Relaxed point defects in MgGaAlO4 (P4122)

Each is one defect in a periodic cell, named by the atoms that it adds and removes. Nearby atoms may have rearranged, and its site needn't be the most stable one. Unless it was free, the lattice is the bulk crystal's, which may come from another functional.

Ga in place of one Al atom (Al15Ga17Mg16O64), relaxed in r2SCAN:
112
Lattice="5.7693 5.7693 -8.1071 5.7693 -5.7693 -8.1071 -5.7693 5.7693 -8.1071" pbc="T T T"
Mg 4.336 5.768 -22.299
Mg 5.767 4.334 -20.269
O 4.241 5.66 -20.254
O 7.295 2.971 -20.147
Ga 4.304 7.233 -19.258
O 2.799 4.246 -18.37
O 5.875 1.531 -18.26
O 2.781 1.529 -18.179
Al 7.198 2.886 -18.242
O 5.88 4.243 -18.23
O 8.562 1.528 -18.12
O 2.799 7.298 -18.12
Ga 4.307 4.321 -17.237
O 1.485 2.835 -16.352
O 7.298 2.797 -16.34
O 1.526 8.558 -16.342
O 1.48 0.069 -16.208
O 4.287 0.07 -16.223
O 7.3 0.112 -16.198
O 10.006 0.112 -16.234
Ga 2.883 1.424 -16.216
Mg 5.776 1.437 -16.21
Al 8.653 1.431 -16.216
O 1.528 5.886 -16.2
O 4.24 5.885 -16.231
Al 2.884 7.198 -16.215
O 4.283 2.835 -16.079
Ga 1.46 4.321 -15.194
Ga 7.232 4.303 -15.2
Ga 1.458 10.05 -15.194
O 2.987 1.529 -14.254
O 8.744 1.528 -14.313
O 2.969 7.298 -14.311
Mg 4.344 -0.002 -14.181
O -0.107 1.532 -14.172
O 5.663 1.534 -14.166
Al -1.43 2.887 -14.189
Al 4.347 2.892 -14.177
O -0.112 4.243 -14.201
O 5.664 4.247 -14.194
Mg -1.437 5.769 -14.191
Mg 4.334 5.771 -14.187
O -0.111 7.298 -14.171
Al -1.433 8.655 -14.19
O -0.114 10.004 -14.201
O 2.969 -1.526 -14.066
O 2.969 4.246 -14.062
Ga 1.457 1.465 -13.159
Ga 7.239 1.466 -13.174
Ga 1.463 7.232 -13.174
O -1.526 2.971 -12.285
O 4.247 2.981 -12.277
O -1.528 8.744 -12.29
Al 2.883 -1.431 -12.161
Mg 5.768 -1.431 -12.166
Al 8.653 -1.428 -12.167
O 1.525 -0.114 -12.176
O 7.3 -0.108 -12.18
Mg 0.001 4.334 -12.162
Al 2.885 4.34 -12.158
Mg 5.77 4.338 -12.159
O 1.528 5.659 -12.177
O 4.239 -0.112 -12.142
O -1.527 5.655 -12.149
O 4.237 5.661 -12.144
O 7.291 -2.789 -12.047
O 1.527 2.975 -12.035
O 7.299 2.973 -12.039
Ga 4.305 1.466 -11.151
Ga -1.457 7.234 -11.165
Ga 4.298 7.236 -11.15
O 2.798 -1.528 -10.259
O -2.97 4.243 -10.259
O 2.798 4.244 -10.257
O 5.874 -4.236 -10.158
O 0.11 1.528 -10.153
O 5.879 1.529 -10.155
Al 7.19 -2.877 -10.148
O 5.873 -1.523 -10.131
Mg 1.436 -0.001 -10.134
Mg 7.203 0.001 -10.137
Al 1.432 2.886 -10.135
Al 7.198 2.884 -10.138
O 0.112 4.235 -10.123
O 5.876 4.236 -10.123
Mg 1.431 5.768 -10.132
O 2.797 1.528 -10.012
Ga 4.305 -1.466 -9.125
Ga -1.459 4.282 -9.13
Ga 4.305 4.306 -9.122
O 1.527 2.796 -8.232
Mg 5.761 -4.332 -8.113
O 1.529 0.109 -8.091
O 4.239 0.109 -8.127
Mg 0.001 1.433 -8.106
Al 2.884 1.43 -8.109
Mg 5.766 1.433 -8.111
O 4.239 -2.972 -7.985
O -1.528 2.789 -7.983
O 4.241 2.797 -7.986
Ga 1.462 4.306 -7.095
O 2.97 1.528 -6.205
O -0.111 1.529 -6.062
Al -1.43 2.884 -6.081
O -0.108 4.235 -6.094
O 2.971 -1.528 -5.958
O 2.97 4.243 -5.962
Ga 1.463 1.466 -5.066
O -1.531 2.973 -4.179
Al 2.885 -1.431 -4.057
O 1.529 -0.112 -4.075
Mg 1.425 -0.002 -2.036

Ga in place of one Al atom (Al15Ga17Mg16O64, charge +2), loosely relaxed in r2SCAN:
112
Lattice="5.7693 5.7693 -8.1071 5.7693 -5.7693 -8.1071 -5.7693 5.7693 -8.1071" pbc="T T T"
Mg 4.34 5.777 -22.311
Mg 5.775 4.339 -20.272
O 4.248 5.654 -20.274
O 7.287 2.958 -20.129
Ga 4.302 7.215 -19.279
O 2.798 4.25 -18.375
O 5.84 1.526 -18.195
Al 7.204 2.902 -18.235
O 5.886 4.251 -18.242
O 8.56 1.532 -18.108
O 2.796 1.57 -18.133
O 2.807 7.287 -18.128
Ga 4.324 4.378 -17.276
O 1.425 2.88 -16.354
O 1.54 8.517 -16.354
O 7.326 2.842 -16.336
O 7.266 0.136 -16.183
O 10.038 0.136 -16.245
Al 8.652 1.452 -16.214
Mg 5.868 1.567 -16.174
Ga 2.883 1.757 -16.214
O 1.522 5.879 -16.213
O 4.244 5.878 -16.216
Al 2.883 7.156 -16.214
O 4.341 2.88 -16.075
Ga 1.442 4.378 -15.152
Ga 1.508 9.83 -15.076
O 8.744 1.532 -14.32
O 2.971 1.57 -14.296
O 2.96 7.287 -14.301
O -0.073 1.525 -14.235
O 5.618 1.502 -14.198
O 5.677 4.246 -14.175
O -0.119 4.251 -14.186
Mg -1.434 5.784 -14.187
Mg 4.343 5.771 -14.171
O -0.094 7.317 -14.174
O -0.092 10.024 -14.228
Mg 4.264 0.006 -14.104
Al 4.367 2.921 -14.13
O 2.968 4.249 -14.054
O 2.982 -1.575 -13.991
Ga 7.226 1.454 -13.192
Ga 1.464 7.214 -13.15
Ga 1.444 1.477 -13.143
O 4.263 -2.81 -12.256
O -1.52 2.959 -12.299
O 4.246 2.982 -12.26
O -1.52 8.752 -12.3
Mg 5.764 -1.419 -12.182
Al 8.655 -1.423 -12.183
O 1.53 -0.109 -12.183
O 7.297 -0.112 -12.196
Mg -0.008 4.339 -12.156
O 1.518 5.653 -12.154
O 7.289 -2.787 -12.062
Al 2.891 -1.448 -12.114
O 4.228 -0.109 -12.118
O 7.273 2.959 -12.065
Al 2.881 4.346 -12.139
Mg 5.771 4.35 -12.139
O -1.533 5.661 -12.138
O 4.239 5.658 -12.126
O 1.518 2.982 -12.021
Ga -1.447 7.247 -11.178
Ga 4.292 1.468 -11.13
Ga 4.308 7.223 -11.129
O 2.79 -1.517 -10.251
O -2.985 4.194 -10.331
Al 7.169 -2.848 -10.192
Mg 7.192 0.002 -10.151
O 5.875 1.535 -10.157
Al 7.187 2.864 -10.161
O 2.79 4.251 -10.241
O 5.917 -4.267 -10.125
O 5.859 -1.523 -10.147
Mg 1.431 0.014 -10.135
O 0.091 1.548 -10.148
Al 1.437 2.885 -10.12
O 0.089 4.255 -10.092
O 5.921 4.277 -10.073
Mg 1.426 5.777 -10.117
O 2.788 1.536 -10.005
Ga -1.512 4.06 -9.246
Ga 4.297 -1.428 -9.129
Ga 4.309 4.309 -9.121
O 1.519 2.806 -8.225
Mg 5.668 -4.204 -8.148
O 1.528 0.126 -8.092
O 4.239 0.125 -8.122
Mg 0.008 1.426 -8.094
Al 2.883 1.441 -8.107
Mg 5.758 1.427 -8.12
O -3.656 5.588 -8.115
O -2.117 5.588 -8.099
O 4.21 -2.928 -7.985
O -1.543 2.747 -7.967
O 4.247 2.807 -7.989
Ga 1.47 -1.427 -7.085
Ga 1.457 4.309 -7.093
O 2.978 1.535 -6.209
Al 4.332 -2.868 -6.086
O -0.109 1.535 -6.057
Al -1.421 2.864 -6.054
Al 4.329 2.885 -6.094
O -0.155 4.277 -6.142
O 2.977 -1.518 -5.964
O 2.976 4.251 -5.974
Ga 1.474 1.468 -5.084
Al 2.875 -1.447 -4.101
O 1.538 -0.109 -4.096
Mg 1.502 0.007 -2.11
